Relaxed structures from a DFT study of CH3CH2CH2CH adsorbed on Si-terminated Mo3Si(110)

They can include metastable forms and reference structures, such as a clean host or a free molecule. Learned potentials proposed many of the starting structures, and made any amorphous part.

A slab (C4H8Mo48Si24), relaxed in rev-vdW-DF2 with the first 32 atoms held:
84
Lattice="11.9807 0 0 -3.9936 11.2955 0 0 0 25" pbc="T T F"
Si 5.99 0 6
Si 9.984 1.412 6
Si 1.997 2.824 6
Si 5.99 4.236 6
Si -1.997 5.648 6
Si 1.997 7.06 6
Si 5.99 8.472 6
Si -1.997 9.884 6
Mo 0.499 0.706 6.865
Mo 3.494 0.706 6.865
Mo -0.499 3.53 6.865
Mo 8.486 3.53 6.865
Mo 4.493 6.354 6.865
Mo 7.488 6.354 6.865
Mo 0.499 9.178 6.865
Mo 3.494 9.178 6.865
Mo 7.987 0.706 7.729
Mo 5.99 2.118 7.729
Mo 3.994 3.53 7.729
Mo 1.997 4.942 7.729
Mo 0 6.354 7.729
Mo -1.997 7.766 7.729
Mo 7.987 9.178 7.729
Mo 5.99 10.589 7.729
Mo 1.498 2.118 8.594
Mo 10.483 2.118 8.594
Mo 6.489 4.942 8.594
Mo 9.485 4.942 8.594
Mo 2.496 7.766 8.594
Mo 5.491 7.766 8.594
Mo -1.498 10.589 8.594
Mo 1.498 10.589 8.594
Si 0.014 0.012 9.439
Si 3.987 1.41 9.439
Si 7.986 2.821 9.439
Si -0.005 4.224 9.439
Si 4.002 5.664 9.44
Si 7.979 7.047 9.43
Si 0.01 8.473 9.426
Si 3.977 9.873 9.447
Mo 9.432 0.617 10.307
Mo 5.43 3.461 10.313
Mo 2.566 3.605 10.314
Mo 1.44 6.27 10.321
Mo -1.434 6.438 10.32
Mo -2.562 9.088 10.317
Mo 6.548 9.261 10.314
Mo 6.515 0.783 10.376
Mo -0.016 10.557 11.109
Mo 2.007 0.704 11.161
Mo 0.008 2.122 11.16
Mo 9.993 3.536 11.153
Mo 7.994 4.959 11.151
Mo 5.998 6.36 11.158
Mo 3.995 7.766 11.167
Mo 1.983 9.158 11.161
Mo 7.588 2.264 12.035
Mo 0.456 4.867 12.106
Mo 3.555 4.988 12.104
Mo 8.441 7.703 12.104
Mo -0.45 7.828 12.111
Mo 4.453 10.547 12.104
Mo 7.534 10.649 12.104
Mo 4.429 1.964 12.168
Si 9.945 1.348 12.684
Si 2.057 2.882 12.701
Si 5.946 4.165 12.684
Si -1.946 5.715 12.687
Si 1.96 6.981 12.693
Si 6.031 8.543 12.686
Si -2.031 9.823 12.682
Si 2.032 11.26 12.771
C 5.051 0.971 14.048
H 4.164 0.413 14.402
H 6.778 2.008 14.844
C 5.799 1.624 15.199
H 2.486 10.106 15.427
H 5.236 2.519 15.524
H 3.909 11.126 15.742
C 2.935 10.806 16.149
C 6.023 0.712 16.416
H 5.043 0.365 16.787
H 3.128 10.244 17.074
H 6.46 1.324 17.224

A slab (C4H8Mo48Si24), relaxed in rev-vdW-DF2 with the first 32 atoms held:
84
Lattice="11.9807 0 0 -3.9936 11.2955 0 0 0 25" pbc="T T F"
Si 5.99 0 6
Si 9.984 1.412 6
Si 1.997 2.824 6
Si 5.99 4.236 6
Si -1.997 5.648 6
Si 1.997 7.06 6
Si 5.99 8.472 6
Si -1.997 9.884 6
Mo 0.499 0.706 6.865
Mo 3.494 0.706 6.865
Mo -0.499 3.53 6.865
Mo 8.486 3.53 6.865
Mo 4.493 6.354 6.865
Mo 7.488 6.354 6.865
Mo 0.499 9.178 6.865
Mo 3.494 9.178 6.865
Mo 7.987 0.706 7.729
Mo 5.99 2.118 7.729
Mo 3.994 3.53 7.729
Mo 1.997 4.942 7.729
Mo 0 6.354 7.729
Mo -1.997 7.766 7.729
Mo 7.987 9.178 7.729
Mo 5.99 10.589 7.729
Mo 1.498 2.118 8.594
Mo 10.483 2.118 8.594
Mo 6.489 4.942 8.594
Mo 9.485 4.942 8.594
Mo 2.496 7.766 8.594
Mo 5.491 7.766 8.594
Mo -1.498 10.589 8.594
Mo 1.498 10.589 8.594
Si 0.008 0.016 9.44
Si 3.985 1.399 9.43
Si 7.997 2.826 9.427
Si -0.017 4.225 9.447
Si 4.007 5.66 9.439
Si 7.981 7.058 9.438
Si -0.002 8.468 9.439
Si 3.989 9.872 9.439
Mo 9.427 0.621 10.32
Mo 6.553 0.79 10.319
Mo 5.425 3.44 10.317
Mo 2.555 3.614 10.314
Mo 1.444 6.265 10.307
Mo -2.558 9.108 10.313
Mo 6.56 9.252 10.314
Mo -1.473 6.431 10.379
Mo 7.971 4.91 11.111
Mo 2.005 0.713 11.157
Mo 0.002 2.118 11.166
Mo 9.969 3.508 11.161
Mo 6 6.352 11.162
Mo 4.001 7.77 11.16
Mo 2.005 9.183 11.153
Mo 0.007 10.606 11.15
Mo -0.398 7.915 12.038
Mo 4.447 2.054 12.104
Mo 7.537 2.18 12.111
Mo 0.46 4.897 12.105
Mo 3.54 5.001 12.105
Mo 4.449 10.515 12.105
Mo 7.548 10.637 12.104
Mo 8.424 7.609 12.172
Si 6.041 0.067 12.686
Si 9.946 1.331 12.691
Si 2.037 2.894 12.686
Si 5.955 4.174 12.682
Si 1.958 6.995 12.685
Si 6.052 8.53 12.701
Si -2.044 9.816 12.682
Si -1.96 5.606 12.772
C 9.062 6.647 14.047
H 8.189 6.089 14.432
H -1.215 7.781 14.755
C -2.107 7.266 15.171
H -2.705 8.067 15.649
H -1.031 5.49 15.742
C -1.645 6.267 16.235
H 9.456 5.743 16.648
H 0.048 7.43 16.959
C -0.849 6.929 17.357
H -1.451 7.69 17.876
H -0.518 6.195 18.105

A slab (C4H8Mo48Si24), relaxed in rev-vdW-DF2 with the first 32 atoms held:
84
Lattice="11.9807 0 0 -3.9936 11.2955 0 0 0 25" pbc="T T F"
Si 5.99 0 6
Si 9.984 1.412 6
Si 1.997 2.824 6
Si 5.99 4.236 6
Si -1.997 5.648 6
Si 1.997 7.06 6
Si 5.99 8.472 6
Si -1.997 9.884 6
Mo 0.499 0.706 6.865
Mo 3.494 0.706 6.865
Mo -0.499 3.53 6.865
Mo 8.486 3.53 6.865
Mo 4.493 6.354 6.865
Mo 7.488 6.354 6.865
Mo 0.499 9.178 6.865
Mo 3.494 9.178 6.865
Mo 7.987 0.706 7.729
Mo 5.99 2.118 7.729
Mo 3.994 3.53 7.729
Mo 1.997 4.942 7.729
Mo 0 6.354 7.729
Mo -1.997 7.766 7.729
Mo 7.987 9.178 7.729
Mo 5.99 10.589 7.729
Mo 1.498 2.118 8.594
Mo 10.483 2.118 8.594
Mo 6.489 4.942 8.594
Mo 9.485 4.942 8.594
Mo 2.496 7.766 8.594
Mo 5.491 7.766 8.594
Mo -1.498 10.589 8.594
Mo 1.498 10.589 8.594
Si 0.012 0.013 9.436
Si 3.989 1.407 9.432
Si 7.989 2.836 9.425
Si -0.004 4.227 9.436
Si 4.003 5.669 9.447
Si 7.988 7.051 9.442
Si 0.004 8.479 9.441
Si 3.987 9.865 9.442
Mo 9.42 0.616 10.316
Mo 6.548 0.791 10.317
Mo 5.43 3.451 10.323
Mo 2.557 3.619 10.319
Mo 1.426 6.287 10.326
Mo -1.44 6.43 10.312
Mo -2.539 9.095 10.349
Mo 6.562 9.242 10.314
Mo 9.971 3.511 11.133
Mo 0.003 10.603 11.144
Mo 2.006 0.745 11.151
Mo -0.003 2.127 11.156
Mo 7.981 4.948 11.152
Mo 5.996 6.367 11.179
Mo 3.996 7.775 11.174
Mo 1.991 9.182 11.169
Mo 4.445 2.063 12.108
Mo 7.528 2.188 12.102
Mo 0.438 4.871 12.105
Mo 3.533 5.018 12.113
Mo -0.472 7.85 12.133
Mo 4.449 10.525 12.108
Mo 7.514 10.686 12.068
Mo 8.539 7.693 12.189
Si 6.03 0.068 12.687
Si 9.926 1.361 12.687
Si 2.04 2.912 12.694
Si 5.942 4.181 12.691
Si -1.952 5.615 12.669
Si 1.933 7.005 12.704
Si 6.072 8.545 12.697
Si -2.043 9.985 12.716
C -2.079 8.499 13.843
H -1.022 8.016 14.019
H -0.883 10.829 15.134
C -2.621 8.496 15.274
H 8.382 9.007 15.276
H 9.169 7.452 15.583
H -2.392 11.198 16.002
C -1.441 10.644 16.067
H -0.721 8.614 16.307
C -1.685 9.154 16.301
H -0.853 11.08 16.887
H -2.126 9.006 17.301

A slab (C4H8Mo48Si24), relaxed in rev-vdW-DF2 with the first 32 atoms held:
84
Lattice="11.9807 0 0 -3.9936 11.2955 0 0 0 25" pbc="T T F"
Si 5.99 0 6
Si 9.984 1.412 6
Si 1.997 2.824 6
Si 5.99 4.236 6
Si -1.997 5.648 6
Si 1.997 7.06 6
Si 5.99 8.472 6
Si -1.997 9.884 6
Mo 0.499 0.706 6.865
Mo 3.494 0.706 6.865
Mo -0.499 3.53 6.865
Mo 8.486 3.53 6.865
Mo 4.493 6.354 6.865
Mo 7.488 6.354 6.865
Mo 0.499 9.178 6.865
Mo 3.494 9.178 6.865
Mo 7.987 0.706 7.729
Mo 5.99 2.118 7.729
Mo 3.994 3.53 7.729
Mo 1.997 4.942 7.729
Mo 0 6.354 7.729
Mo -1.997 7.766 7.729
Mo 7.987 9.178 7.729
Mo 5.99 10.589 7.729
Mo 1.498 2.118 8.594
Mo 10.483 2.118 8.594
Mo 6.489 4.942 8.594
Mo 9.485 4.942 8.594
Mo 2.496 7.766 8.594
Mo 5.491 7.766 8.594
Mo -1.498 10.589 8.594
Mo 1.498 10.589 8.594
Si 0.01 0.013 9.43
Si 3.997 1.415 9.439
Si 7.992 2.844 9.448
Si -0.012 4.222 9.441
Si 3.993 5.654 9.437
Si 7.989 7.049 9.427
Si 0.009 8.48 9.438
Si 3.987 9.867 9.438
Mo 9.425 0.623 10.315
Mo 6.556 0.786 10.307
Mo 2.541 3.61 10.31
Mo 1.451 6.263 10.314
Mo -1.437 6.436 10.32
Mo -2.554 9.09 10.319
Mo 6.553 9.271 10.317
Mo 5.428 3.483 10.38
Mo 6.016 6.379 11.108
Mo 1.983 0.694 11.15
Mo -0.002 2.109 11.159
Mo 9.983 3.528 11.167
Mo 7.999 4.961 11.165
Mo 4 7.759 11.159
Mo 1.996 9.17 11.159
Mo -0.003 10.579 11.152
Mo 4.39 1.977 12.037
Mo 7.516 2.167 12.107
Mo 0.476 4.869 12.103
Mo 8.444 7.698 12.111
Mo -0.444 7.83 12.106
Mo 4.452 10.527 12.104
Mo 7.533 10.654 12.104
Mo 3.624 5.068 12.162
Si 6.037 0.057 12.683
Si 9.932 1.351 12.687
Si 2.056 2.892 12.682
Si -1.934 5.709 12.691
Si 1.962 6.984 12.701
Si 6.037 8.525 12.682
Si -2.043 9.813 12.687
Si 6.025 4.2 12.787
C 4.76 4.862 14.045
H 5.042 5.886 14.345
H 4.238 2.957 14.933
C 4.384 4.009 15.247
H 2.257 4.406 15.287
H 3.308 6.649 15.652
H 5.221 4.003 15.973
C 3.12 4.495 15.972
C 3.217 5.931 16.482
H 2.923 3.813 16.816
H 4.093 6.063 17.137
H 2.321 6.207 17.057

A slab (C4H8Mo48Si24), relaxed in rev-vdW-DF2 with the first 32 atoms held:
84
Lattice="11.9807 0 0 -3.9936 11.2955 0 0 0 25" pbc="T T F"
Si 5.99 0 6
Si 9.984 1.412 6
Si 1.997 2.824 6
Si 5.99 4.236 6
Si -1.997 5.648 6
Si 1.997 7.06 6
Si 5.99 8.472 6
Si -1.997 9.884 6
Mo 0.499 0.706 6.865
Mo 3.494 0.706 6.865
Mo -0.499 3.53 6.865
Mo 8.486 3.53 6.865
Mo 4.493 6.354 6.865
Mo 7.488 6.354 6.865
Mo 0.499 9.178 6.865
Mo 3.494 9.178 6.865
Mo 7.987 0.706 7.729
Mo 5.99 2.118 7.729
Mo 3.994 3.53 7.729
Mo 1.997 4.942 7.729
Mo 0 6.354 7.729
Mo -1.997 7.766 7.729
Mo 7.987 9.178 7.729
Mo 5.99 10.589 7.729
Mo 1.498 2.118 8.594
Mo 10.483 2.118 8.594
Mo 6.489 4.942 8.594
Mo 9.485 4.942 8.594
Mo 2.496 7.766 8.594
Mo 5.491 7.766 8.594
Mo -1.498 10.589 8.594
Mo 1.498 10.589 8.594
Si 0.004 0.009 9.443
Si 3.987 1.393 9.443
Si 8.001 2.836 9.436
Si -0.005 4.23 9.432
Si 3.996 5.659 9.424
Si 7.983 7.052 9.436
Si 0.009 8.493 9.446
Si 3.995 9.877 9.443
Mo 6.565 0.769 10.313
Mo 5.427 3.439 10.315
Mo 2.555 3.615 10.316
Mo 1.437 6.276 10.323
Mo -1.436 6.444 10.318
Mo -2.568 9.111 10.326
Mo 6.546 9.257 10.311
Mo 9.439 0.621 10.353
Mo 0.004 2.131 11.146
Mo 5.978 6.334 11.132
Mo 3.988 7.772 11.149
Mo 1.991 0.71 11.17
Mo 9.994 3.569 11.153
Mo 7.985 4.951 11.155
Mo 2.003 9.19 11.176
Mo 0.002 10.598 11.174
Mo 4.447 2.056 12.109
Mo 7.515 2.214 12.067
Mo 0.452 4.886 12.107
Mo 3.536 5.013 12.101
Mo 8.428 7.695 12.105
Mo -0.459 7.842 12.113
Mo 7.517 10.675 12.137
Mo 4.541 10.509 12.211
Si 6.066 0.077 12.692
Si 9.942 1.501 12.71
Si 2.038 2.893 12.687
Si 5.933 4.184 12.687
Si -1.952 5.737 12.693
Si 1.951 7.007 12.691
Si 6.043 8.436 12.657
Si -2.061 9.827 12.705
C 9.877 0.026 13.863
H 6.928 10.81 14.027
H 3.827 9.239 14.528
C 9.402 0.153 15.32
H 8.475 0.751 15.334
C 3.868 9.42 15.618
H 6.027 9.438 15.836
H 10.159 0.724 15.888
H 2.994 10.037 15.879
C 5.167 10.106 16.026
H 3.757 8.441 16.108
H 5.157 10.286 17.114
